Relaxed surfaces of Sr6Ge5N2 (Pmmn)

Miller indices refer to the conventional cell with roughly a = 4.0 Å, b = 18.0 Å, c = 9.1 Å. A slab's termination, or an adsorbate's site, needn't be the most stable one. Unless it was free, the lattice is the bulk crystal's, which may come from another functional.

A (001) slab (10 Ge, 4 N and 12 Sr atoms), relaxed in RPBE:
26
Lattice="4.1017 0 0 0 18.2948 0 0 0 22.5469" pbc="T T F"
Sr 3.076 1.167 7.712
Sr 3.076 7.981 7.712
Sr 1.025 4.574 8.134
Ge 3.076 11.283 8.242
Ge 3.076 16.159 8.242
Sr 1.025 13.721 8.66
Ge 1.025 10.061 9.153
Ge 1.025 17.381 9.153
N 3.076 3.054 9.296
N 3.076 6.093 9.296
Ge 3.076 4.574 10.5
Sr 1.025 2.021 10.884
Sr 1.025 7.126 10.884
Sr 3.076 11.169 11.663
Sr 3.076 16.274 11.663
Ge 1.025 13.721 12.047
N 1.025 12.202 13.251
N 1.025 15.24 13.251
Ge 3.076 0.914 13.394
Ge 3.076 8.233 13.394
Sr 3.076 4.574 13.887
Ge 1.025 2.136 14.305
Ge 1.025 7.012 14.305
Sr 3.076 13.721 14.413
Sr 1.025 10.314 14.835
Sr 1.025 17.128 14.835

A (001) slab with N added as an adsorbate (20 Ge, 9 N and 24 Sr atoms), relaxed in RPBE with the first 26 atoms held:
53
Lattice="8.2034 0 0 0 18.2948 0 0 0 22.5469" pbc="T T F"
Sr 3.076 1.167 6.462
Sr 7.178 1.167 6.462
Sr 3.076 7.981 6.462
Sr 7.178 7.981 6.462
Sr 1.025 4.574 6.884
Sr 5.127 4.574 6.884
Ge 3.076 11.283 6.992
Ge 7.178 11.283 6.992
Ge 3.076 16.159 6.992
Ge 7.178 16.159 6.992
Sr 1.025 13.721 7.41
Sr 5.127 13.721 7.41
Ge 1.025 10.061 7.903
Ge 5.127 10.061 7.903
Ge 1.025 17.381 7.903
Ge 5.127 17.381 7.903
N 3.076 3.054 8.046
N 7.178 3.054 8.046
N 3.076 6.093 8.046
N 7.178 6.093 8.046
Ge 3.076 4.574 9.25
Ge 7.178 4.574 9.25
Sr 1.025 2.021 9.634
Sr 5.127 2.021 9.634
Sr 1.025 7.126 9.634
Sr 5.127 7.126 9.634
Sr 3.147 11.157 10.409
Sr 7.244 11.151 10.415
Sr 3.226 16.27 10.478
Sr 7.38 16.326 10.543
Ge 1.141 13.679 10.795
Ge 5.277 13.751 10.814
Ge 6.993 1.134 11.836
N 1.109 12.141 11.977
N 5.228 12.201 12.005
N 1.193 15.162 12.033
N 5.338 15.269 12.046
Ge 3.067 8.196 12.14
Ge 7.171 8.198 12.143
Ge 2.977 0.867 12.179
Sr 7.089 4.54 12.648
Sr 3.026 4.598 12.595
Ge 4.941 2.194 13.061
Ge 0.995 6.97 13.074
Ge 5.109 6.99 13.057
N 7.773 0.036 13.244
Sr 3.243 13.665 13.153
Sr 7.302 13.666 13.168
Ge 0.761 1.705 13.412
Sr 1.072 10.271 13.578
Sr 5.174 10.286 13.573
Sr 5.488 17.339 13.615
Sr 1.343 16.88 13.796

A (001) slab with N added as an adsorbate (20 Ge, 9 N and 24 Sr atoms), relaxed in RPBE with the first 26 atoms held:
53
Lattice="8.2034 0 0 0 18.2948 0 0 0 22.5469" pbc="T T F"
Sr 3.076 1.167 6.462
Sr 7.178 1.167 6.462
Sr 3.076 7.981 6.462
Sr 7.178 7.981 6.462
Sr 1.025 4.574 6.884
Sr 5.127 4.574 6.884
Ge 3.076 11.283 6.992
Ge 7.178 11.283 6.992
Ge 3.076 16.159 6.992
Ge 7.178 16.159 6.992
Sr 1.025 13.721 7.41
Sr 5.127 13.721 7.41
Ge 1.025 10.061 7.903
Ge 5.127 10.061 7.903
Ge 1.025 17.381 7.903
Ge 5.127 17.381 7.903
N 3.076 3.054 8.046
N 7.178 3.054 8.046
N 3.076 6.093 8.046
N 7.178 6.093 8.046
Ge 3.076 4.574 9.25
Ge 7.178 4.574 9.25
Sr 1.025 2.021 9.634
Sr 5.127 2.021 9.634
Sr 1.025 7.126 9.634
Sr 5.127 7.126 9.634
Sr 3.082 11.171 10.401
Sr 7.172 11.171 10.401
Sr 3.084 16.246 10.399
Sr 7.17 16.246 10.399
Ge 1.025 13.703 10.755
Ge 5.127 13.714 10.777
N 1.025 12.195 11.969
N 5.127 12.198 11.976
N 1.025 15.214 11.964
N 5.127 15.22 11.998
Ge 3.159 0.798 12.142
Ge 7.096 0.798 12.142
Ge 3.098 8.307 12.111
Ge 7.156 8.307 12.111
Sr 3.045 4.629 12.771
Sr 7.209 4.629 12.771
Ge 1.025 7.153 13.033
Ge 1.025 1.879 13.148
Ge 5.127 2.081 13.097
Ge 5.127 7.1 13.104
Sr 3.072 13.698 13.127
Sr 7.182 13.698 13.127
N 1.025 3.593 13.568
Sr 1.025 10.361 13.59
Sr 5.127 10.354 13.587
Sr 1.025 17.029 13.558
Sr 5.127 17.058 13.611

A (001) slab with N added as an adsorbate (20 Ge, 9 N and 24 Sr atoms), relaxed in RPBE with the first 26 atoms held:
53
Lattice="8.2034 0 0 0 18.2948 0 0 0 22.5469" pbc="T T F"
Sr 3.076 1.167 6.462
Sr 7.178 1.167 6.462
Sr 3.076 7.981 6.462
Sr 7.178 7.981 6.462
Sr 1.025 4.574 6.884
Sr 5.127 4.574 6.884
Ge 3.076 11.283 6.992
Ge 7.178 11.283 6.992
Ge 3.076 16.159 6.992
Ge 7.178 16.159 6.992
Sr 1.025 13.721 7.41
Sr 5.127 13.721 7.41
Ge 1.025 10.061 7.903
Ge 5.127 10.061 7.903
Ge 1.025 17.381 7.903
Ge 5.127 17.381 7.903
N 3.076 3.054 8.046
N 7.178 3.054 8.046
N 3.076 6.093 8.046
N 7.178 6.093 8.046
Ge 3.076 4.574 9.25
Ge 7.178 4.574 9.25
Sr 1.025 2.021 9.634
Sr 5.127 2.021 9.634
Sr 1.025 7.126 9.634
Sr 5.127 7.126 9.634
Sr 3.076 11.14 10.409
Sr 7.178 11.11 10.421
Sr 3.076 16.177 10.414
Sr 7.178 16.222 10.398
Ge 0.971 13.656 10.777
Ge 5.181 13.656 10.777
N 1.023 12.136 11.969
N 5.129 12.136 11.969
N 0.956 15.152 11.99
N 5.197 15.152 11.99
Ge 7.178 0.969 12.128
Ge 7.178 8.248 12.133
Ge 3.076 8.269 12.116
N 3.076 17.815 12.176
Ge 3.076 1.344 12.456
Sr 7.178 4.733 12.586
Sr 3.076 4.659 12.661
Ge 1.042 7.07 13.08
Ge 5.11 7.07 13.08
Sr 3.076 13.686 13.115
Ge 0.876 2.298 13.218
Ge 5.276 2.298 13.218
Sr 7.178 13.707 13.159
Sr 1.093 17.205 13.406
Sr 5.059 17.205 13.406
Sr 1.028 10.317 13.603
Sr 5.125 10.317 13.603

A (001) slab (20 Ge, 8 N and 24 Sr atoms), relaxed in RPBE with the first 26 atoms held:
52
Lattice="8.2034 0 0 0 18.2948 0 0 0 22.5469" pbc="T T F"
Sr 3.076 1.167 6.462
Sr 7.178 1.167 6.462
Sr 3.076 7.981 6.462
Sr 7.178 7.981 6.462
Sr 1.025 4.574 6.884
Sr 5.127 4.574 6.884
Ge 3.076 11.283 6.992
Ge 7.178 11.283 6.992
Ge 3.076 16.159 6.992
Ge 7.178 16.159 6.992
Sr 1.025 13.721 7.41
Sr 5.127 13.721 7.41
Ge 1.025 10.061 7.903
Ge 5.127 10.061 7.903
Ge 1.025 17.381 7.903
Ge 5.127 17.381 7.903
N 3.076 3.054 8.046
N 7.178 3.054 8.046
N 3.076 6.093 8.046
N 7.178 6.093 8.046
Ge 3.076 4.574 9.25
Ge 7.178 4.574 9.25
Sr 1.025 2.021 9.634
Sr 5.127 2.021 9.634
Sr 1.025 7.126 9.634
Sr 5.127 7.126 9.634
Sr 3.077 11.17 10.415
Sr 7.178 11.17 10.415
Sr 3.076 16.259 10.415
Sr 7.179 16.259 10.414
Ge 1.026 13.713 10.795
Ge 5.128 13.714 10.794
N 1.025 12.191 12.001
N 5.127 12.193 12
N 1.025 15.232 12.003
N 5.126 15.232 12.001
Ge 3.074 0.914 12.142
Ge 7.177 0.914 12.142
Ge 3.075 8.225 12.14
Ge 7.177 8.225 12.14
Sr 3.074 4.569 12.623
Sr 7.177 4.569 12.623
Ge 1.023 2.127 13.07
Ge 5.126 2.126 13.067
Ge 1.024 7.01 13.067
Ge 5.125 7.01 13.066
Sr 3.076 13.714 13.159
Sr 7.177 13.714 13.158
Sr 1.025 10.305 13.58
Sr 5.127 10.305 13.579
Sr 1.024 17.125 13.578
Sr 5.126 17.125 13.577

A (001) slab with O added as an adsorbate (20 Ge, 8 N, 1 O and 24 Sr atoms), relaxed in RPBE with the first 26 atoms held:
53
Lattice="8.2034 0 0 0 18.2948 0 0 0 22.5469" pbc="T T F"
Sr 3.076 1.167 6.462
Sr 7.178 1.167 6.462
Sr 3.076 7.981 6.462
Sr 7.178 7.981 6.462
Sr 1.025 4.574 6.884
Sr 5.127 4.574 6.884
Ge 3.076 11.283 6.992
Ge 7.178 11.283 6.992
Ge 3.076 16.159 6.992
Ge 7.178 16.159 6.992
Sr 1.025 13.721 7.41
Sr 5.127 13.721 7.41
Ge 1.025 10.061 7.903
Ge 5.127 10.061 7.903
Ge 1.025 17.381 7.903
Ge 5.127 17.381 7.903
N 3.076 3.054 8.046
N 7.178 3.054 8.046
N 3.076 6.093 8.046
N 7.178 6.093 8.046
Ge 3.076 4.574 9.25
Ge 7.178 4.574 9.25
Sr 1.025 2.021 9.634
Sr 5.127 2.021 9.634
Sr 1.025 7.126 9.634
Sr 5.127 7.126 9.634
Sr 3.076 11.167 10.42
Sr 7.178 16.305 10.401
Sr 7.178 11.136 10.471
Sr 3.076 16.234 10.457
Ge 1.021 13.739 10.772
Ge 5.131 13.739 10.772
N 0.975 12.201 11.923
N 5.177 12.201 11.923
N 0.966 15.257 11.971
N 5.187 15.257 11.971
Ge 3.076 0.898 12.14
Ge 7.178 0.918 12.149
Ge 3.076 8.14 12.103
Ge 7.178 8.211 12.198
Sr 3.076 4.56 12.646
Sr 7.178 4.552 12.657
Ge 1.031 2.117 13.068
Ge 5.122 2.117 13.068
Ge 1.023 7 13.087
Ge 5.129 7 13.087
Sr 7.178 13.767 13.102
Sr 3.076 13.455 13.274
Sr 1.02 17.094 13.595
Sr 5.132 17.094 13.595
Sr 1.195 10.364 13.694
Sr 4.958 10.364 13.694
O 3.076 11.42 14.413

A (001) slab with CO added as an adsorbate (1 C, 20 Ge, 8 N, 1 O and 24 Sr atoms), relaxed in RPBE with the first 26 atoms held:
54
Lattice="8.2034 0 0 0 18.2948 0 0 0 22.5469" pbc="T T F"
Sr 3.076 1.167 6.462
Sr 7.178 1.167 6.462
Sr 3.076 7.981 6.462
Sr 7.178 7.981 6.462
Sr 1.025 4.574 6.884
Sr 5.127 4.574 6.884
Ge 3.076 11.283 6.992
Ge 7.178 11.283 6.992
Ge 3.076 16.159 6.992
Ge 7.178 16.159 6.992
Sr 1.025 13.721 7.41
Sr 5.127 13.721 7.41
Ge 1.025 10.061 7.903
Ge 5.127 10.061 7.903
Ge 1.025 17.381 7.903
Ge 5.127 17.381 7.903
N 3.076 3.054 8.046
N 7.178 3.054 8.046
N 3.076 6.093 8.046
N 7.178 6.093 8.046
Ge 3.076 4.574 9.25
Ge 7.178 4.574 9.25
Sr 1.025 2.021 9.634
Sr 5.127 2.021 9.634
Sr 1.025 7.126 9.634
Sr 5.127 7.126 9.634
Sr 3.084 11.18 10.422
Sr 7.178 11.182 10.424
Sr 3.08 16.265 10.429
Sr 7.173 16.281 10.406
Ge 1.017 13.735 10.753
Ge 5.129 13.725 10.813
N 1.029 12.208 11.943
N 5.139 12.208 12.018
N 1.017 15.245 11.976
N 5.132 15.252 12.01
Ge 3.076 0.92 12.131
Ge 7.178 0.92 12.132
Ge 3.078 8.207 12.153
Ge 7.18 8.224 12.168
Sr 3.076 4.559 12.63
Sr 7.179 4.56 12.629
Ge 1.025 2.124 13.07
Ge 5.126 2.129 13.066
Ge 1.026 7.005 13.069
Ge 5.13 6.993 13.059
Sr 7.201 13.757 13.129
Sr 3.03 13.667 13.157
Sr 1.076 10.311 13.545
Sr 5.104 10.272 13.575
Sr 1.021 17.112 13.583
Sr 5.127 17.127 13.592
C 2.984 11.436 15.049
O 3.989 11.464 15.72

A (001) slab with CO added as an adsorbate (1 C, 20 Ge, 8 N, 1 O and 24 Sr atoms), relaxed in RPBE with the first 26 atoms held:
54
Lattice="8.2034 0 0 0 18.2948 0 0 0 22.5469" pbc="T T F"
Sr 3.076 1.167 6.462
Sr 7.178 1.167 6.462
Sr 3.076 7.981 6.462
Sr 7.178 7.981 6.462
Sr 1.025 4.574 6.884
Sr 5.127 4.574 6.884
Ge 3.076 11.283 6.992
Ge 7.178 11.283 6.992
Ge 3.076 16.159 6.992
Ge 7.178 16.159 6.992
Sr 1.025 13.721 7.41
Sr 5.127 13.721 7.41
Ge 1.025 10.061 7.903
Ge 5.127 10.061 7.903
Ge 1.025 17.381 7.903
Ge 5.127 17.381 7.903
N 3.076 3.054 8.046
N 7.178 3.054 8.046
N 3.076 6.093 8.046
N 7.178 6.093 8.046
Ge 3.076 4.574 9.25
Ge 7.178 4.574 9.25
Sr 1.025 2.021 9.634
Sr 5.127 2.021 9.634
Sr 1.025 7.126 9.634
Sr 5.127 7.126 9.634
Sr 3.077 11.169 10.415
Sr 7.177 11.172 10.415
Sr 3.069 16.267 10.419
Sr 7.179 16.271 10.432
Ge 1.024 13.713 10.792
Ge 5.126 13.722 10.799
N 1.026 12.188 11.993
N 5.125 12.195 11.998
N 1.03 15.225 11.999
N 5.118 15.238 12.018
Ge 3.084 0.925 12.076
Ge 7.187 0.923 12.138
Ge 3.082 8.223 12.145
Ge 7.18 8.225 12.145
Sr 3.079 4.563 12.622
Sr 7.193 4.558 12.641
Ge 5.131 2.132 13.024
Ge 1.05 2.101 13.147
Ge 1.029 7.011 13.064
Ge 5.133 7.005 13.065
Sr 3.07 13.719 13.15
Sr 7.176 13.718 13.155
Sr 1.026 10.308 13.581
Sr 5.129 10.311 13.581
Sr 1.026 17.177 13.592
Sr 5.088 17.155 13.578
C 2.266 0.409 15.521
O 2.798 1.036 16.338

A (001) slab with CO added as an adsorbate (1 C, 20 Ge, 8 N, 1 O and 24 Sr atoms), relaxed in RPBE with the first 26 atoms held:
54
Lattice="8.2034 0 0 0 18.2948 0 0 0 22.5469" pbc="T T F"
Sr 3.076 1.167 6.462
Sr 7.178 1.167 6.462
Sr 3.076 7.981 6.462
Sr 7.178 7.981 6.462
Sr 1.025 4.574 6.884
Sr 5.127 4.574 6.884
Ge 3.076 11.283 6.992
Ge 7.178 11.283 6.992
Ge 3.076 16.159 6.992
Ge 7.178 16.159 6.992
Sr 1.025 13.721 7.41
Sr 5.127 13.721 7.41
Ge 1.025 10.061 7.903
Ge 5.127 10.061 7.903
Ge 1.025 17.381 7.903
Ge 5.127 17.381 7.903
N 3.076 3.054 8.046
N 7.178 3.054 8.046
N 3.076 6.093 8.046
N 7.178 6.093 8.046
Ge 3.076 4.574 9.25
Ge 7.178 4.574 9.25
Sr 1.025 2.021 9.634
Sr 5.127 2.021 9.634
Sr 1.025 7.126 9.634
Sr 5.127 7.126 9.634
Sr 3.072 11.174 10.424
Sr 7.164 11.193 10.428
Sr 7.176 16.246 10.412
Sr 3.086 16.264 10.414
Ge 1.026 13.714 10.732
Ge 5.106 13.719 10.854
N 1.028 12.192 11.937
N 1.054 15.255 11.91
N 5.094 12.181 12.027
Ge 3.068 8.216 12.141
Ge 7.175 8.229 12.132
N 5.097 15.247 12.051
Ge 3.086 0.91 12.159
Ge 7.181 0.935 12.152
Sr 3.074 4.585 12.628
Sr 7.179 4.575 12.624
Ge 1.035 2.134 13.076
Ge 5.125 2.144 13.07
Ge 1.016 7.021 13.075
Ge 5.127 7.01 13.064
Sr 2.981 13.727 13.165
Sr 7.236 13.734 13.191
Sr 1.017 17.134 13.543
Sr 5.108 10.306 13.593
Sr 1.013 10.351 13.579
Sr 5.182 17.146 13.568
C 0.783 14.677 14.999
O 1.731 15.304 15.431

A (001) slab with Ge2N4Sr6 beyond the crystal's formula (12 Ge, 8 N and 18 Sr atoms), relaxed in r2SCAN:
38
Lattice="4.0237 0 0 0 17.9879 0 0 0 30.6597" pbc="T T F"
Sr 1.006 4.497 7.816
N 3.018 3.013 8.916
N 3.018 5.981 8.916
Ge 3.018 4.497 10.065
Sr 1.006 1.972 10.255
Sr 1.006 7.022 10.255
Sr 3.018 11.1 11.325
Sr 3.018 15.882 11.325
Ge 1.006 13.491 11.513
N 1.006 11.979 12.716
N 1.006 15.002 12.716
Ge 3.018 0.879 12.864
Ge 3.018 8.115 12.864
Sr 3.018 4.497 13.085
Ge 1.006 2.105 13.85
Ge 1.006 6.889 13.85
Sr 3.018 13.491 13.916
Sr 1.006 10.194 14.393
Sr 1.006 16.788 14.393
Sr 3.018 1.2 16.267
Sr 3.018 7.794 16.267
Sr 1.006 4.497 16.743
Ge 3.018 11.099 16.81
Ge 3.018 15.883 16.81
Sr 1.006 13.491 17.574
Ge 1.006 9.873 17.796
Ge 1.006 17.108 17.796
N 3.018 2.985 17.944
N 3.018 6.009 17.944
Ge 3.018 4.497 19.147
Sr 1.006 2.106 19.335
Sr 1.006 6.888 19.335
Sr 3.018 10.966 20.405
Sr 3.018 16.016 20.405
Ge 1.006 13.491 20.595
N 1.006 12.007 21.744
N 1.006 14.975 21.744
Sr 3.018 13.491 22.844

A (001) slab with Ge4N8Sr14 beyond the crystal's formula (24 Ge, 16 N and 38 Sr atoms), relaxed in r2SCAN:
78
Lattice="4.0237 0 0 0 35.9757 0 0 0 31.5448" pbc="T T F"
Sr 3.018 1.04 7.887
Sr 1.006 4.518 8.204
Sr 1.006 22.508 8.27
N 3.018 2.873 9.339
N 3.018 5.857 9.369
N 3.018 21.024 9.371
N 3.018 23.992 9.372
Ge 3.018 4.375 10.512
Ge 3.018 22.508 10.52
Sr 1.006 6.928 10.727
Sr 1.006 19.982 10.71
Sr 1.006 25.032 10.709
Sr 1.006 2.003 11.016
Sr 3.018 33.94 11.526
Sr 3.018 29.115 11.746
Sr 3.018 11.098 11.758
Sr 3.018 15.886 11.764
Ge 1.006 31.508 11.863
Ge 1.006 13.491 11.952
N 1.006 33.06 12.991
N 1.006 30.036 13.127
N 1.006 11.98 13.159
N 1.006 15.006 13.153
Ge 3.018 8.13 13.279
Ge 3.018 18.883 13.313
Ge 3.018 26.161 13.311
Ge 3.018 1.073 13.458
Sr 3.018 22.513 13.54
Sr 3.018 4.534 13.578
Ge 1.006 6.9 14.256
Ge 1.006 20.109 14.3
Ge 1.006 24.922 14.278
Sr 3.018 31.594 14.254
Sr 3.018 13.49 14.351
Ge 1.006 2.198 14.558
Sr 1.006 34.843 14.683
Sr 1.006 10.184 14.831
Sr 1.006 16.792 14.83
Sr 1.006 28.253 14.833
Sr 3.018 7.722 16.711
Sr 3.018 19.184 16.715
Sr 3.018 25.791 16.714
Sr 3.018 1.133 16.862
Ge 3.018 33.777 16.987
Ge 3.018 15.866 17.245
Sr 1.006 22.486 17.194
Sr 1.006 4.381 17.291
Ge 3.018 11.054 17.267
Ge 3.018 29.076 17.289
Sr 1.006 13.463 18.005
Sr 1.006 31.441 17.967
Ge 1.006 34.903 18.087
Ge 1.006 9.815 18.233
Ge 1.006 17.093 18.232
Ge 1.006 27.846 18.265
N 3.018 5.94 18.417
N 3.018 20.97 18.392
N 3.018 23.995 18.386
N 3.018 2.916 18.554
Ge 3.018 22.485 19.593
Ge 3.018 4.468 19.682
Sr 1.006 6.86 19.798
Sr 1.006 20.09 19.78
Sr 1.006 24.878 19.787
Sr 1.006 2.036 20.019
Sr 3.018 33.973 20.528
Sr 3.018 10.943 20.836
Sr 3.018 15.994 20.835
Sr 3.018 29.048 20.817
Ge 1.006 13.468 21.025
Ge 1.006 31.6 21.033
N 1.006 11.983 22.173
N 1.006 14.951 22.174
N 1.006 30.119 22.176
N 1.006 33.103 22.206
Sr 3.018 13.467 23.275
Sr 3.018 31.457 23.341
Sr 1.006 34.935 23.658

A (001) slab with Ge2N4Sr8 beyond the crystal's formula (12 Ge, 8 N and 20 Sr atoms), relaxed in r2SCAN:
40
Lattice="4.0237 0 0 0 17.9879 0 0 0 31.5448" pbc="T T F"
Sr 3.018 1.058 7.901
Sr 1.006 4.534 8.219
N 3.018 2.891 9.354
N 3.018 5.874 9.383
Ge 3.018 4.393 10.527
Sr 1.006 6.947 10.738
Sr 1.006 2.019 11.032
Sr 3.018 15.952 11.514
Sr 3.018 11.123 11.73
Ge 1.006 13.518 11.854
N 1.006 15.076 12.977
N 1.006 12.049 13.121
Ge 3.018 8.183 13.284
Ge 3.018 1.096 13.472
Sr 3.018 4.564 13.593
Ge 1.006 6.946 14.247
Sr 3.018 13.607 14.24
Ge 1.006 2.217 14.576
Sr 1.006 16.861 14.671
Sr 1.006 10.256 14.826
Sr 3.018 7.732 16.719
Sr 3.018 1.127 16.873
Ge 3.018 15.771 16.968
Sr 1.006 4.38 17.305
Ge 3.018 11.042 17.298
Sr 1.006 13.424 17.952
Ge 1.006 16.892 18.073
Ge 1.006 9.804 18.261
N 3.018 5.939 18.424
N 3.018 2.912 18.568
Ge 3.018 4.47 19.691
Sr 1.006 6.865 19.814
Sr 1.006 2.036 20.031
Sr 3.018 15.969 20.513
Sr 3.018 11.041 20.807
Ge 1.006 13.594 21.018
N 1.006 12.113 22.162
N 1.006 15.097 22.191
Sr 3.018 13.454 23.326
Sr 1.006 16.93 23.644

A (001) slab (20 Ge, 8 N and 24 Sr atoms), relaxed in r2SCAN:
52
Lattice="4.0237 0 0 0 17.9879 0 0 0 31.5448" pbc="T T F"
Sr 3.018 1.141 7.694
Sr 3.018 7.853 7.694
Sr 1.006 4.497 8.122
Ge 3.018 11.079 8.282
Ge 3.018 15.903 8.282
Sr 1.006 13.491 8.619
Ge 1.006 9.869 9.149
Ge 1.006 17.113 9.149
N 3.018 3 9.256
N 3.018 5.994 9.256
Ge 3.018 4.497 10.423
Sr 1.006 2 10.887
Sr 1.006 6.994 10.887
Sr 3.018 10.954 11.612
Sr 3.018 16.028 11.612
Ge 1.006 13.491 11.913
N 1.006 12.002 13.087
N 1.006 14.98 13.087
Ge 3.018 1.019 13.386
Ge 3.018 7.975 13.386
Sr 3.018 4.497 13.554
Sr 3.018 13.491 14.29
Ge 1.006 2.163 14.462
Ge 1.006 6.831 14.462
Sr 1.006 10.181 14.733
Sr 1.006 16.801 14.733
Sr 3.018 1.187 16.812
Sr 3.018 7.807 16.812
Ge 3.018 11.157 17.083
Ge 3.018 15.825 17.083
Sr 1.006 4.497 17.255
Sr 1.006 13.491 17.991
Ge 1.006 10.013 18.159
Ge 1.006 16.969 18.159
N 3.018 3.008 18.458
N 3.018 5.986 18.458
Ge 3.018 4.497 19.632
Sr 1.006 1.96 19.933
Sr 1.006 7.034 19.933
Sr 3.018 10.993 20.657
Sr 3.018 15.988 20.657
Ge 1.006 13.491 21.122
N 1.006 11.994 22.289
N 1.006 14.988 22.289
Ge 3.018 0.875 22.396
Ge 3.018 8.119 22.396
Sr 3.018 4.497 22.925
Ge 1.006 2.085 23.263
Ge 1.006 6.909 23.263
Sr 3.018 13.491 23.423
Sr 1.006 10.134 23.851
Sr 1.006 16.847 23.851

A (001) slab with Sr2 beyond the crystal's formula (40 Ge, 16 N and 50 Sr atoms), relaxed in r2SCAN:
106
Lattice="4.0237 0 0 0 35.9757 0 0 0 35.7016" pbc="T T F"
Sr 1.006 16.507 7.801
Sr 3.018 1.135 9.766
Sr 3.018 7.832 9.767
Sr 3.018 19.19 9.785
Sr 3.018 25.856 9.771
Sr 1.006 4.485 10.199
Ge 3.018 15.843 10.177
Sr 1.006 22.517 10.225
Ge 3.018 11.039 10.375
Ge 3.018 29.082 10.361
Ge 3.018 33.892 10.36
Sr 1.006 31.486 10.699
Sr 1.006 13.4 10.798
Ge 1.006 17.1 11.141
Ge 1.006 27.879 11.235
Ge 1.006 35.1 11.228
N 3.018 2.988 11.333
N 3.018 5.979 11.333
Ge 1.006 9.834 11.252
N 3.018 21.027 11.359
N 3.018 24.011 11.352
Ge 3.018 4.484 12.501
Ge 3.018 22.521 12.528
Sr 1.006 1.991 12.964
Sr 1.006 6.977 12.966
Sr 1.006 19.994 12.963
Sr 1.006 25.009 12.976
Sr 3.018 15.986 13.593
Sr 3.018 10.926 13.711
Sr 3.018 28.952 13.694
Sr 3.018 34.018 13.692
Ge 1.006 13.475 14.004
Ge 1.006 31.485 13.993
N 1.006 11.988 15.174
N 1.006 14.971 15.162
N 1.006 29.996 15.167
N 1.006 32.973 15.167
Ge 3.018 1.016 15.464
Ge 3.018 7.962 15.467
Ge 3.018 19.009 15.456
Ge 3.018 25.973 15.47
Sr 3.018 4.489 15.629
Sr 3.018 22.492 15.642
Sr 3.018 13.497 16.365
Sr 3.018 31.484 16.37
Ge 1.006 2.16 16.539
Ge 1.006 6.819 16.544
Ge 1.006 20.147 16.541
Ge 1.006 24.828 16.543
Sr 1.006 10.17 16.818
Sr 1.006 16.801 16.788
Sr 1.006 28.177 16.814
Sr 1.006 34.791 16.813
Sr 3.018 1.185 18.888
Sr 3.018 7.799 18.888
Sr 3.018 19.175 18.914
Sr 3.018 25.806 18.883
Ge 3.018 11.147 19.158
Ge 3.018 15.829 19.161
Ge 3.018 29.156 19.158
Ge 3.018 33.816 19.162
Sr 1.006 4.491 19.331
Sr 1.006 22.478 19.336
Sr 1.006 13.484 20.059
Sr 1.006 31.487 20.072
Ge 1.006 10.003 20.232
Ge 1.006 16.966 20.246
Ge 1.006 28.014 20.235
Ge 1.006 34.96 20.237
N 3.018 3.003 20.534
N 3.018 5.98 20.535
N 3.018 21.005 20.54
N 3.018 23.988 20.528
Ge 3.018 4.491 21.708
Ge 3.018 22.501 21.698
Sr 1.006 1.958 22.01
Sr 1.006 7.024 22.008
Sr 1.006 25.05 21.99
Sr 1.006 19.989 22.109
Sr 3.018 10.966 22.725
Sr 3.018 15.982 22.739
Sr 3.018 28.998 22.735
Sr 3.018 33.984 22.738
Ge 1.006 13.455 23.174
Ge 1.006 31.492 23.201
N 1.006 11.965 24.35
N 1.006 14.949 24.343
N 1.006 29.996 24.369
N 1.006 32.988 24.368
Ge 3.018 0.876 24.474
Ge 3.018 8.097 24.467
Ge 3.018 26.142 24.45
Ge 3.018 18.875 24.561
Sr 3.018 22.576 24.903
Sr 3.018 4.49 25.003
Ge 1.006 2.084 25.342
Ge 1.006 6.893 25.341
Ge 1.006 24.937 25.327
Sr 3.018 13.459 25.476
Ge 1.006 20.133 25.525
Sr 3.018 31.491 25.503
Sr 1.006 10.119 25.93
Sr 1.006 16.786 25.917
Sr 1.006 28.143 25.934
Sr 1.006 34.841 25.936
Sr 3.018 19.469 27.901
